Relaxed structures: Sc3NSe3

A uniaxial stress strained Sc3NSe3 along [11-20]. Positive strain is tensile. Indices refer to the conventional cell of the ordered crystal (P-62m). The atoms and the rest of the lattice relaxed, so that the only stress is the imposed one.

Sc3NSe3 (P-62m), relaxed in PBEsol (Quantum ESPRESSO):
{"group": "P-62m", "cell": {"a": 6.641, "c": 3.554}, "sites": [["N", "1b", 0, 0, 0.5], ["Sc", "3g", 0, 0.2887, 0.5], ["Se", "3f", 0, 0.621, 0]]}

Sc3NSe3 (P-62m), -1.5% uniaxial strain along [11-20], relaxed in PBEsol (Quantum ESPRESSO):
{"group": "Amm2", "cell": {"a": 3.561, "b": 11.57, "c": 6.542}, "sites": [["N", "2b", 0.5, 0, 0.9992], ["Sc", "2b", 0.5, 0, 0.2913], ["Sc", "4e", 0.5, 0.1445, 0.8556], ["Se", "2a", 0, 0, 0.6211], ["Se", "4d", 0, 0.1895, 0.1886]]}

Sc3NSe3 (P-62m), +1.5% uniaxial strain along [11-20], relaxed in PBEsol (Quantum ESPRESSO):
{"group": "Amm2", "cell": {"a": 3.549, "b": 11.437, "c": 6.741}, "sites": [["N", "2b", 0.5, 0, 0.9994], ["Sc", "2b", 0.5, 0, 0.7141], ["Sc", "4e", 0.5, 0.1442, 0.1445], ["Se", "2a", 0, 0, 0.3787], ["Se", "4d", 0, 0.1894, 0.8094]]}

Sc3NSe3 (P-62m), +3% uniaxial strain along [11-20], relaxed in PBEsol (Quantum ESPRESSO):
{"group": "Amm2", "cell": {"a": 3.546, "b": 11.37, "c": 6.841}, "sites": [["N", "2b", 0.5, 0, 0.9991], ["Sc", "2b", 0.5, 0, 0.7173], ["Sc", "4e", 0.5, 0.144, 0.145], ["Se", "2a", 0, 0, 0.3777], ["Se", "4d", 0, 0.1893, 0.808]]}

Sc3NSe3 (P-62m), +3% uniaxial strain along [11-20], other dimensions held, relaxed in PBEsol (Quantum ESPRESSO):
{"group": "Amm2", "cell": {"a": 3.554, "b": 11.503, "c": 6.841}, "sites": [["N", "2b", 0.5, 0, 0.9994], ["Sc", "2b", 0.5, 0, 0.7177], ["Sc", "4e", 0.5, 0.1432, 0.1441], ["Se", "2a", 0, 0, 0.3777], ["Se", "4d", 0, 0.1894, 0.8084]]}
